Relaxed structures from a DFT study of interstitial H in amorphous Ga-Zn oxide (Ga:Zn = 1:1)

They can include metastable forms and reference structures, such as a clean host or a free molecule. Learned potentials proposed many of the starting structures, and made any amorphous part.

A periodic cell (Ga36HO90Zn36, charge +1), relaxed in HSE06:
163
Lattice="12.5286 0 0 0 12.5286 0 0 0 12.5286" pbc="T T T"
Zn 9.163 4.496 0.074
Ga 11.972 6.254 0.111
O 2.351 2.601 0.198
Ga 2.582 7.341 0.234
O 8.524 10.153 0.17
O 4.319 0.559 0.471
O 7.34 1.094 0.466
O 3.364 5.464 0.51
Ga 11.798 3.039 0.565
O 1.613 8.976 0.565
O 9.975 2.841 0.696
O 4.235 8.428 0.689
O 5.626 3.904 1.036
O 12.476 4.738 1.113
O 11.948 10.561 1.09
Zn 10.06 10.677 1.084
O 11.396 7.614 1.217
Ga 6.91 6.373 1.44
Zn 9.014 1.441 1.641
O 8.431 5.314 1.744
O 7.895 7.857 1.723
Ga 0.179 8.898 1.658
Ga 7.613 9.657 1.675
Zn 6.24 2.285 1.766
Zn 12.177 12.421 1.846
O 12.427 1.933 1.9
Ga 4.294 4.775 2.07
O 1.825 6.951 2.136
Zn 9.701 7.247 2.098
Ga 4.197 9.562 2.1
O 10.071 12.433 2.07
Zn 1.838 2.359 2.17
O 5.968 10.213 2.226
Zn 4.078 0.166 2.417
Ga 1.185 5.288 2.446
O 3.179 11.009 2.427
O 5.47 6.291 2.565
O 2.589 4.139 2.688
O 5.919 0.73 2.933
O 8.876 10.139 2.94
O 7.92 2.532 2.98
O 3.045 1.462 3.346
Ga 8.558 4.267 3.329
Zn 11.264 2.618 3.487
O 0.644 9.101 3.459
O 5.121 3.792 3.606
O 0.438 12.143 3.567
O 10.319 4.218 3.657
Zn 6.306 11.372 3.707
O 4.019 8.659 3.763
Zn 1.779 10.829 3.762
Ga 9.616 11.76 3.813
Ga 5.499 7.55 3.926
O 10.306 7.472 3.905
Zn 2.109 7.792 3.895
O 0.444 5.298 4.145
Ga 7.013 1.47 4.337
Ga 3.938 2.591 4.44
O 10.54 0.89 4.535
Zn 8.878 8.727 4.516
O 7.911 12.287 4.528
O 0.31 2.424 4.641
Zn 11.104 5.802 4.632
O 6.924 8.411 4.612
Zn 11.603 8.888 4.569
O 7.663 5.202 4.65
Ga 12.4 0.666 4.898
Ga 5.883 4.83 4.928
O 10.422 10.445 4.915
Ga 1.15 3.948 5.195
O 4.855 6.349 5.18
O 5.311 1.694 5.391
O 2.925 3.666 5.494
Zn 4.194 9.802 5.539
O 5.501 11.223 5.452
O 2.448 10.571 5.556
O 7.806 2.331 5.824
O 2.267 7.522 5.838
Zn 9.54 1.582 6.16
O 11.963 7.93 6.249
Zn 4.537 0.106 6.32
Zn 8.611 5.878 6.361
Zn 7.379 11.699 6.446
O 10.496 5.403 6.464
O 9.023 7.891 6.514
Zn 6.909 8.189 6.545
O 5.614 4.077 6.553
Ga 3.839 6.973 6.597
Zn 10.723 11.216 6.623
O 12.466 12.384 6.563
O 2.75 0.522 6.797
Ga 1.635 11.463 6.945
Ga 6.333 2.39 6.97
O 0.834 4.285 6.979
O 4.758 8.529 6.982
Ga 1.06 8.222 7.068
O 9.233 12.375 7.143
O 10.879 2.501 7.189
Ga 11.54 4.198 7.345
Zn 2.881 4.029 7.385
O 6.949 6.38 7.411
Ga 10.594 7.991 7.468
O 7.17 9.954 7.464
O 6.302 0.571 7.584
O 0.703 9.958 7.589
Zn 11.942 1.174 7.997
O 3.853 5.697 7.95
Ga 5.734 5.102 8.126
O 10.389 9.858 8.056
O 3.757 2.588 8.351
Ga 2.458 1.258 8.5
Zn 5.439 9.393 8.571
Ga 8.617 9.885 8.593
O 6.384 3.255 8.74
O 1.498 7.46 8.653
O 1.807 11.948 8.842
O 4.859 11.228 8.885
O 0.856 2.002 9.047
Zn 12.126 10.652 9.013
Zn 9.453 0.265 9.056
O 8.921 5.335 9.119
O 11.11 7.346 9.135
O 11.699 4.505 9.191
Ga 6.401 12.223 9.223
Zn 7.698 6.848 9.264
O 11.394 12.423 9.448
Zn 8.255 3.595 9.452
Zn 2.564 6.187 9.559
O 8.036 11.408 9.617
O 9.042 1.907 9.848
Ga 4.938 2.367 9.764
O 6.022 5.788 9.845
Ga 10.516 5.77 9.842
O 8.36 8.552 9.807
Ga 3.314 11.561 9.798
Ga 0.475 3.548 10.023
Zn 0.306 7.841 10.104
O 3.416 0.92 10.287
O 2.021 4.446 10.337
O 5.705 8.717 10.366
O 6.101 1.035 10.497
O 12.426 9.723 10.714
Zn 12.516 0.75 10.773
Ga 5.223 7.057 10.944
O 3.428 7.125 11.005
O 4.62 3.628 11.055
Zn 7.512 9.803 11.103
H 11.622 9.685 11.24
O 3.005 10.523 11.171
Zn 8.118 1.829 11.435
O 12.234 2.604 11.392
O 7.732 3.798 11.47
O 10.509 5.627 11.692
O 0.849 6.787 11.66
O 6.03 10.976 11.713
Ga 6.08 4.46 11.817
Zn 4.579 9.678 11.751
Ga 2.983 4.104 11.88
O 1.161 0.012 12.129
Ga 2.767 0.942 12.068
Zn 1.288 10.56 12.076
Ga 5.921 0.139 12.227
O 6.279 6.263 12.271

A periodic cell (Ga36HO90Zn36, charge +1), relaxed in r2SCAN:
163
Lattice="12.5286 0 0 0 12.5286 0 0 0 12.5286" pbc="T T T"
O 8.858 10.042 0.043
Zn 9.077 4.509 0.117
Ga 11.816 6.198 0.051
O 2.333 2.558 0.268
O 1.522 8.595 0.273
O 4.373 0.525 0.477
O 7.415 1.073 0.491
Ga 11.771 3 0.544
Ga 2.938 7.294 0.492
O 9.913 2.801 0.614
O 3.393 5.394 0.595
O 4.363 8.482 0.783
O 12.489 4.759 1.036
O 12.15 10.463 0.984
O 5.614 3.818 1.081
O 11.38 7.617 1.145
Ga 6.89 6.477 1.442
Ga 0.278 8.805 1.631
Ga 7.896 9.786 1.601
O 7.939 7.936 1.66
Zn 9.069 1.408 1.754
Zn 6.287 2.214 1.768
O 8.415 5.379 1.771
O 12.354 1.921 1.897
Zn 12.011 12.267 1.858
Ga 4.302 4.661 2.15
Zn 9.691 7.196 2.07
O 6.15 10.302 2.112
O 10.055 12.382 2.086
O 1.953 6.936 2.205
Ga 4.409 9.664 2.177
Zn 1.742 2.258 2.297
Zn 4.172 0.165 2.449
Ga 1.201 5.276 2.423
O 3.236 11.011 2.405
O 5.452 6.258 2.566
O 2.546 4.074 2.733
O 5.993 0.702 2.965
O 7.948 2.554 3.006
O 8.633 10.189 3.232
O 3.07 1.411 3.386
Ga 8.543 4.295 3.356
O 0.706 9.092 3.406
Zn 11.237 2.643 3.496
O 0.504 12.191 3.487
O 10.324 4.28 3.625
O 5.108 3.752 3.668
Zn 1.828 10.869 3.74
Zn 6.568 11.265 3.725
O 10.317 7.507 3.849
O 4.039 8.695 3.774
Ga 9.653 11.755 3.795
Ga 5.425 7.481 3.951
Zn 2.141 7.813 3.961
O 0.444 5.348 4.116
Ga 7.023 1.487 4.375
O 10.58 0.971 4.529
O 0.384 2.453 4.543
Ga 3.92 2.543 4.514
Zn 8.769 8.606 4.463
Zn 11.597 8.95 4.485
Zn 11.114 5.856 4.626
O 6.837 8.343 4.622
O 7.994 12.377 4.623
O 7.625 5.218 4.672
Ga 12.431 0.685 4.844
O 10.657 10.591 4.855
Ga 5.851 4.816 4.98
Ga 1.17 3.987 5.164
O 4.743 6.296 5.195
O 5.32 1.673 5.435
O 5.564 11.188 5.407
Zn 4.215 9.821 5.543
O 2.924 3.654 5.55
O 2.428 10.53 5.556
O 7.806 2.39 5.864
O 2.245 7.533 5.878
Zn 9.537 1.587 6.139
O 11.951 7.937 6.154
Zn 4.593 0.041 6.317
Zn 8.554 5.832 6.393
O 8.945 7.873 6.395
O 10.472 5.47 6.456
Zn 7.44 11.701 6.466
O 12.525 12.459 6.537
O 5.57 4.062 6.598
Zn 6.857 8.192 6.554
Zn 10.794 11.232 6.627
Ga 3.807 6.97 6.656
O 2.818 0.483 6.812
O 0.816 4.357 6.944
Ga 1.633 11.472 6.946
Ga 6.325 2.378 7.01
Ga 1.01 8.276 7.049
O 4.735 8.536 7
O 10.878 2.544 7.147
O 9.289 12.387 7.158
Ga 11.529 4.24 7.317
Ga 10.527 7.956 7.315
Zn 2.824 4.056 7.442
O 6.888 6.376 7.406
O 7.155 9.954 7.47
O 6.333 0.536 7.59
O 0.598 10.01 7.569
Zn 11.93 1.215 7.967
O 3.787 5.723 8.031
O 10.359 9.817 7.982
Ga 5.671 5.087 8.16
O 3.725 2.615 8.392
Ga 2.471 1.243 8.503
Zn 5.433 9.389 8.588
Ga 8.618 9.87 8.586
O 1.352 7.556 8.691
O 6.339 3.22 8.779
O 1.805 11.934 8.859
O 0.867 2.027 9.012
O 8.837 5.258 9.042
O 10.906 7.292 8.998
O 4.858 11.211 8.955
Zn 9.448 0.291 9.061
Zn 12.058 10.662 9.072
O 11.694 4.518 9.174
Zn 7.676 6.826 9.244
Ga 6.418 12.209 9.238
O 11.395 12.468 9.414
Zn 8.173 3.532 9.494
O 8.063 11.391 9.626
Zn 2.345 6.297 9.689
Ga 4.906 2.324 9.812
Ga 10.424 5.709 9.778
O 8.326 8.527 9.802
O 9.091 1.917 9.905
O 6.023 5.77 9.855
Zn 12.445 8.097 9.884
Ga 3.292 11.547 9.854
Ga 0.455 3.54 10.019
O 3.408 0.916 10.316
O 1.94 4.507 10.444
O 5.649 8.704 10.383
O 6.095 1 10.508
Zn 0.018 0.725 10.751
O 12.065 9.788 10.817
Ga 5.194 7.025 10.915
O 4.583 3.623 11.08
O 3.394 7.066 11.133
Zn 7.56 9.784 11.116
O 2.979 10.489 11.238
O 12.205 2.581 11.369
O 0.471 6.863 11.353
O 7.697 3.781 11.497
Zn 8.412 1.873 11.616
O 10.367 5.599 11.642
Zn 4.617 9.72 11.777
O 6.143 10.929 11.806
Ga 2.954 4.051 11.929
Ga 6.045 4.417 11.885
H 0.909 7.634 11.886
Zn 1.159 10.466 11.971
Ga 2.777 0.902 12.125
O 1.176 12.498 12.075
Ga 5.998 0.139 12.229
O 6.216 6.242 12.299
Zn 10.712 9.975 12.271

A periodic cell (Ga36HO90Zn36, charge +1), relaxed in HSE06:
163
Lattice="12.5286 0 0 0 12.5286 0 0 0 12.5286" pbc="T T T"
Zn 9.081 4.519 0.115
Ga 11.82 6.198 0.058
O 8.862 10.04 0.052
O 2.345 2.556 0.247
O 1.521 8.59 0.282
O 4.373 0.523 0.463
O 7.409 1.078 0.479
Ga 11.767 3.004 0.549
Ga 2.94 7.297 0.493
O 9.908 2.794 0.603
O 3.393 5.397 0.591
O 4.352 8.492 0.783
O 12.484 4.762 1.043
O 12.149 10.461 0.984
O 5.601 3.81 1.08
O 11.386 7.614 1.15
Ga 6.895 6.479 1.437
O 7.946 7.933 1.65
Ga 0.278 8.808 1.63
Ga 7.898 9.78 1.606
Zn 9.052 1.399 1.75
Zn 6.293 2.211 1.766
O 8.408 5.375 1.769
O 12.356 1.937 1.901
Zn 11.999 12.255 1.879
Ga 4.304 4.67 2.142
Zn 9.696 7.205 2.075
O 6.154 10.288 2.116
O 10.051 12.387 2.104
O 1.957 6.929 2.208
Ga 4.414 9.66 2.18
Zn 1.758 2.272 2.261
Zn 4.17 0.17 2.433
Ga 1.203 5.276 2.426
O 3.252 11.007 2.422
O 5.46 6.263 2.56
O 2.551 4.08 2.713
O 5.99 0.703 2.968
O 7.942 2.552 3.007
O 8.628 10.188 3.232
Ga 8.537 4.291 3.35
O 3.074 1.424 3.364
O 0.705 9.088 3.402
Zn 11.247 2.641 3.511
O 0.496 12.185 3.5
O 10.315 4.27 3.605
O 5.104 3.768 3.663
Zn 1.833 10.875 3.744
Zn 6.562 11.271 3.722
O 4.051 8.689 3.773
Ga 9.643 11.75 3.803
Ga 5.433 7.475 3.95
O 10.32 7.504 3.854
Zn 2.148 7.82 3.958
O 0.441 5.322 4.113
Ga 7.02 1.484 4.375
O 10.575 0.963 4.537
Ga 3.919 2.553 4.492
Zn 8.776 8.609 4.471
Zn 11.604 8.944 4.494
O 0.37 2.439 4.572
Zn 11.107 5.837 4.617
O 6.848 8.32 4.621
O 7.989 12.376 4.622
O 7.625 5.2 4.672
Ga 12.42 0.676 4.853
O 10.64 10.579 4.857
Ga 5.851 4.814 4.981
Ga 1.162 3.972 5.17
O 4.752 6.298 5.194
O 5.314 1.686 5.424
O 5.554 11.195 5.402
O 2.919 3.651 5.531
Zn 4.215 9.82 5.545
O 2.434 10.546 5.562
O 7.797 2.378 5.865
O 2.25 7.545 5.883
Zn 9.534 1.584 6.15
O 11.953 7.951 6.175
Zn 4.585 0.058 6.304
O 10.476 5.439 6.442
Zn 8.564 5.835 6.388
O 8.957 7.87 6.407
Zn 7.424 11.708 6.467
O 12.519 12.446 6.54
O 5.569 4.066 6.597
Ga 3.812 6.974 6.648
Zn 6.861 8.186 6.551
Zn 10.774 11.235 6.624
O 2.812 0.481 6.827
O 0.816 4.336 6.945
Ga 6.318 2.381 7.002
O 4.739 8.532 6.998
Ga 1.631 11.472 6.952
Ga 1.015 8.274 7.06
O 10.877 2.535 7.162
O 9.275 12.386 7.164
Ga 11.53 4.228 7.318
Ga 10.53 7.978 7.329
Zn 2.845 4.054 7.42
O 6.898 6.373 7.407
O 7.154 9.95 7.464
O 6.313 0.544 7.587
O 0.616 10.005 7.586
Zn 11.942 1.21 7.968
O 3.795 5.725 8.014
O 10.352 9.826 7.989
Ga 5.677 5.096 8.155
O 3.716 2.615 8.398
Ga 2.47 1.241 8.512
Zn 5.433 9.392 8.588
Ga 8.608 9.874 8.583
O 1.353 7.548 8.694
O 6.333 3.225 8.768
O 1.805 11.935 8.86
O 0.868 2.024 9.029
O 10.904 7.29 9.001
O 4.854 11.208 8.96
Zn 9.446 0.286 9.07
O 8.844 5.255 9.06
Zn 12.067 10.673 9.079
O 11.698 4.518 9.172
Zn 7.682 6.821 9.249
Ga 6.405 12.215 9.231
O 11.393 12.473 9.42
Zn 8.161 3.532 9.499
O 8.045 11.393 9.615
Zn 2.358 6.301 9.691
Ga 4.908 2.336 9.803
Ga 10.431 5.706 9.778
O 6.019 5.778 9.848
O 8.316 8.537 9.795
O 9.069 1.911 9.903
Zn 12.448 8.084 9.89
Ga 3.288 11.546 9.851
Ga 0.457 3.546 10.022
O 3.407 0.91 10.306
O 1.936 4.512 10.45
O 5.645 8.698 10.381
O 6.076 1 10.495
Zn 0.023 0.744 10.748
O 12.07 9.783 10.812
Ga 5.197 7.023 10.916
O 4.587 3.627 11.077
O 3.402 7.063 11.139
Zn 7.571 9.801 11.118
O 2.982 10.49 11.231
O 12.205 2.596 11.376
O 0.471 6.868 11.368
O 7.694 3.792 11.505
Zn 8.445 1.905 11.636
O 10.379 5.6 11.642
Zn 4.62 9.72 11.768
O 6.144 10.936 11.806
Ga 2.96 4.057 11.924
Ga 6.042 4.413 11.895
H 0.907 7.633 11.898
Zn 1.164 10.464 11.967
Ga 2.783 0.9 12.109
O 1.186 12.5 12.059
Ga 5.997 0.146 12.211
O 6.215 6.236 12.299
Zn 10.718 9.972 12.266

A periodic cell (Ga36HO90Zn36, charge +1), relaxed in r2SCAN:
163
Lattice="12.5286 0 0 0 12.5286 0 0 0 12.5286" pbc="T T T"
O 8.835 10.069 0.041
Zn 9.097 4.457 0.095
O 1.491 8.58 0.246
O 2.334 2.556 0.295
O 4.334 0.505 0.504
O 7.381 1.029 0.493
Ga 2.983 7.247 0.536
Ga 11.813 3.028 0.572
O 3.413 5.364 0.613
O 9.982 2.878 0.756
O 4.334 8.501 0.805
O 0.01 4.782 1.029
O 12.155 10.477 0.981
O 5.636 3.815 1.093
O 11.392 7.605 1.126
Ga 6.899 6.473 1.43
Ga 0.221 8.816 1.646
Ga 7.899 9.781 1.608
Zn 9.084 1.414 1.675
O 7.948 7.934 1.654
Zn 6.301 2.21 1.779
O 8.426 5.379 1.751
O 12.392 1.921 1.906
Zn 12.023 12.309 1.854
Zn 9.701 7.152 2.046
O 6.155 10.319 2.105
O 10.064 12.386 2.064
Ga 4.323 4.645 2.169
O 1.974 6.953 2.199
Ga 4.416 9.682 2.193
Zn 1.757 2.265 2.344
Ga 1.219 5.287 2.427
O 3.231 11.019 2.413
Zn 4.163 0.175 2.487
O 5.457 6.261 2.555
O 2.561 4.086 2.761
O 5.993 0.701 2.974
O 7.959 2.548 2.996
O 8.645 10.193 3.229
Ga 8.56 4.291 3.333
O 3.079 1.419 3.435
O 0.709 9.093 3.397
Zn 11.238 2.659 3.476
O 0.518 12.206 3.482
O 5.123 3.744 3.682
O 10.334 4.297 3.652
Zn 1.826 10.876 3.748
Zn 6.581 11.273 3.725
O 10.331 7.514 3.824
O 4.044 8.699 3.778
Ga 9.666 11.769 3.779
Ga 5.43 7.48 3.944
Zn 2.146 7.822 3.973
O 0.468 5.377 4.123
Ga 7.042 1.492 4.372
Zn 8.772 8.595 4.437
O 10.592 0.987 4.509
O 0.392 2.479 4.536
Zn 11.593 8.957 4.489
Ga 3.935 2.553 4.558
O 7.642 5.226 4.649
Zn 11.129 5.873 4.629
O 6.841 8.351 4.607
O 8.008 12.379 4.617
Ga 12.442 0.708 4.833
O 10.69 10.618 4.833
Ga 5.873 4.823 4.978
Ga 1.188 4.005 5.171
O 4.751 6.296 5.185
O 5.577 11.192 5.407
O 5.34 1.669 5.451
Zn 4.223 9.827 5.541
O 2.935 3.663 5.585
O 2.439 10.545 5.556
O 7.827 2.383 5.865
O 2.249 7.55 5.892
Zn 9.559 1.588 6.125
O 11.957 7.944 6.151
Zn 4.607 0.04 6.326
Zn 8.555 5.844 6.368
O 8.95 7.886 6.37
O 10.479 5.506 6.466
Zn 6.865 8.202 6.543
Zn 7.453 11.702 6.463
O 0.009 12.488 6.527
O 5.627 4.058 6.591
Zn 10.814 11.225 6.617
Ga 3.816 6.97 6.656
O 2.834 0.49 6.827
O 0.814 4.375 6.947
Ga 1.637 11.491 6.939
Ga 6.353 2.37 7.017
O 4.749 8.541 6.982
O 10.875 2.565 7.149
Ga 1.008 8.291 7.063
O 9.303 12.383 7.138
Ga 11.528 4.261 7.317
Ga 10.525 7.945 7.304
O 6.905 6.388 7.403
Zn 2.811 4.101 7.483
O 0.575 10.04 7.535
O 7.158 9.96 7.475
O 6.344 0.527 7.605
Zn 11.937 1.235 7.953
O 3.835 5.721 8.001
O 10.358 9.818 7.977
Ga 5.673 5.095 8.142
O 3.713 2.631 8.411
Ga 2.471 1.252 8.512
Zn 5.43 9.389 8.574
Ga 8.622 9.873 8.592
O 1.327 7.623 8.724
O 6.344 3.203 8.787
O 1.798 11.939 8.862
Zn 9.45 0.291 9.033
O 0.863 2.031 9.027
O 10.882 7.31 9.001
O 4.849 11.208 8.969
O 8.853 5.273 9.051
Zn 12.062 10.682 9.054
O 11.7 4.533 9.175
Zn 7.682 6.83 9.241
Ga 6.414 12.198 9.249
O 11.39 12.486 9.398
Zn 8.191 3.559 9.477
O 8.064 11.395 9.636
Ga 4.909 2.33 9.812
Ga 10.438 5.725 9.798
O 8.31 8.535 9.81
O 9.046 1.906 9.877
O 6.039 5.747 9.851
Zn 2.076 6.378 9.929
Zn 12.384 8.135 9.926
Ga 3.28 11.545 9.861
Ga 0.444 3.545 10.031
O 3.413 0.911 10.33
O 5.612 8.681 10.361
O 6.104 0.991 10.543
O 1.936 4.491 10.471
Zn 12.511 0.757 10.745
O 12.037 9.85 10.827
Ga 5.172 6.993 10.878
O 4.59 3.608 11.1
Zn 7.538 9.778 11.118
O 3.385 7.078 11.185
O 0.482 6.875 11.301
O 2.937 10.5 11.253
O 12.182 2.6 11.381
Zn 8.117 1.766 11.453
O 7.687 3.747 11.497
O 10.369 5.602 11.655
Zn 4.565 9.672 11.752
O 6.092 10.895 11.784
Ga 2.962 4.031 11.942
Ga 6.049 4.419 11.893
Zn 1.107 10.543 11.953
O 1.139 0.01 12.081
Ga 2.758 0.907 12.133
H 1.019 7.952 12.075
Ga 5.943 0.08 12.273
O 6.2 6.246 12.292
Zn 10.683 10.03 12.277
Ga 11.87 6.205 12.527

A periodic cell (Ga36HO90Zn36, charge +1), relaxed in HSE06:
163
Lattice="12.5286 0 0 0 12.5286 0 0 0 12.5286" pbc="T T T"
Ga 11.873 6.205 0.007
O 8.838 10.071 0.05
Zn 9.102 4.454 0.091
O 2.347 2.55 0.278
O 1.49 8.573 0.262
O 4.328 0.493 0.493
O 7.369 1.022 0.483
Ga 2.991 7.244 0.546
Ga 11.811 3.034 0.579
O 3.417 5.363 0.611
O 9.985 2.875 0.754
O 4.325 8.51 0.807
O 0.012 4.786 1.036
O 12.154 10.476 0.98
O 5.622 3.802 1.091
O 11.398 7.603 1.133
Ga 6.905 6.474 1.421
O 7.955 7.931 1.638
Ga 0.216 8.822 1.645
Ga 7.901 9.776 1.612
Zn 9.075 1.41 1.66
O 8.419 5.375 1.746
Zn 6.308 2.204 1.779
O 12.399 1.934 1.91
Zn 12.013 12.304 1.876
Zn 9.704 7.157 2.051
O 6.159 10.307 2.108
O 10.06 12.393 2.079
Ga 4.327 4.651 2.164
O 1.989 6.941 2.205
Ga 4.423 9.679 2.195
Zn 1.775 2.277 2.312
Ga 1.224 5.286 2.432
O 3.247 11.014 2.431
Zn 4.16 0.179 2.478
O 5.467 6.265 2.546
O 2.568 4.089 2.744
O 5.989 0.701 2.979
O 7.954 2.546 2.996
O 8.641 10.194 3.227
Ga 8.556 4.287 3.323
O 3.083 1.431 3.419
O 0.707 9.087 3.392
Zn 11.248 2.657 3.489
O 0.509 12.198 3.496
O 10.326 4.288 3.633
O 5.121 3.758 3.679
Zn 6.576 11.279 3.722
O 10.334 7.511 3.828
O 4.059 8.693 3.775
Zn 1.83 10.881 3.753
Ga 9.657 11.766 3.784
Ga 5.44 7.474 3.94
Zn 2.154 7.829 3.971
O 0.467 5.352 4.12
Ga 7.042 1.489 4.371
Zn 8.781 8.601 4.444
O 10.59 0.978 4.518
Ga 3.936 2.563 4.539
Zn 11.601 8.949 4.499
O 0.379 2.466 4.564
O 7.644 5.211 4.645
Zn 11.123 5.853 4.619
O 6.854 8.329 4.604
O 8.005 12.378 4.614
Ga 12.433 0.7 4.841
O 10.671 10.604 4.835
Ga 5.878 4.823 4.977
Ga 1.181 3.991 5.177
O 4.763 6.297 5.18
O 5.336 1.682 5.442
O 5.567 11.2 5.402
Zn 4.223 9.825 5.54
O 2.931 3.66 5.569
O 2.447 10.561 5.561
O 7.821 2.369 5.864
O 2.254 7.562 5.897
Zn 9.559 1.588 6.135
O 11.959 7.96 6.174
Zn 4.599 0.057 6.312
Zn 8.568 5.85 6.359
O 8.963 7.887 6.381
O 10.484 5.477 6.453
Zn 6.87 8.2 6.538
Zn 7.438 11.71 6.463
O 0.004 12.475 6.53
O 5.637 4.061 6.589
Ga 3.823 6.975 6.644
Zn 10.792 11.231 6.61
O 2.829 0.487 6.843
O 0.814 4.356 6.949
Ga 1.637 11.491 6.944
Ga 6.35 2.373 7.009
O 4.754 8.538 6.977
Ga 1.014 8.289 7.077
O 9.291 12.383 7.142
O 10.876 2.558 7.165
Ga 11.531 4.252 7.319
Ga 10.529 7.973 7.319
O 6.918 6.388 7.402
Zn 2.83 4.101 7.464
O 7.158 9.959 7.469
O 6.325 0.535 7.604
O 0.598 10.035 7.556
Zn 11.953 1.232 7.953
O 3.849 5.72 7.974
O 10.351 9.831 7.985
Ga 5.68 5.108 8.131
O 3.705 2.631 8.419
Ga 2.471 1.252 8.521
Zn 5.428 9.391 8.573
Ga 8.612 9.88 8.588
O 1.322 7.614 8.73
O 6.339 3.204 8.776
O 1.798 11.942 8.864
Zn 9.45 0.29 9.039
O 0.866 2.032 9.041
O 10.874 7.313 9.005
O 4.846 11.206 8.976
O 8.861 5.275 9.073
Zn 12.073 10.699 9.059
O 11.706 4.536 9.173
Zn 7.687 6.828 9.245
Ga 6.401 12.203 9.243
O 11.387 12.494 9.402
Zn 8.183 3.564 9.477
O 8.047 11.4 9.626
Ga 4.912 2.344 9.803
Ga 10.447 5.725 9.8
O 6.035 5.754 9.84
O 8.297 8.549 9.803
O 9.022 1.903 9.869
Zn 12.381 8.128 9.932
Ga 3.276 11.543 9.858
Ga 0.444 3.55 10.034
Zn 2.064 6.389 9.96
O 3.416 0.904 10.322
O 5.598 8.669 10.354
O 6.091 0.992 10.537
O 1.928 4.495 10.485
Zn 12.511 0.777 10.745
O 12.04 9.851 10.822
Ga 5.171 6.986 10.875
O 4.593 3.611 11.097
Zn 7.55 9.797 11.121
O 3.391 7.074 11.199
O 2.936 10.496 11.243
O 0.475 6.884 11.315
Zn 8.085 1.774 11.44
O 12.184 2.614 11.389
O 7.679 3.75 11.503
O 10.381 5.6 11.656
Zn 4.562 9.664 11.741
O 6.088 10.894 11.782
Ga 2.967 4.033 11.94
Ga 6.044 4.413 11.905
Zn 1.109 10.544 11.949
O 1.148 0.011 12.062
Ga 2.762 0.904 12.117
H 1.022 7.955 12.096
Ga 5.933 0.076 12.262
O 6.197 6.237 12.289
Zn 10.688 10.034 12.272
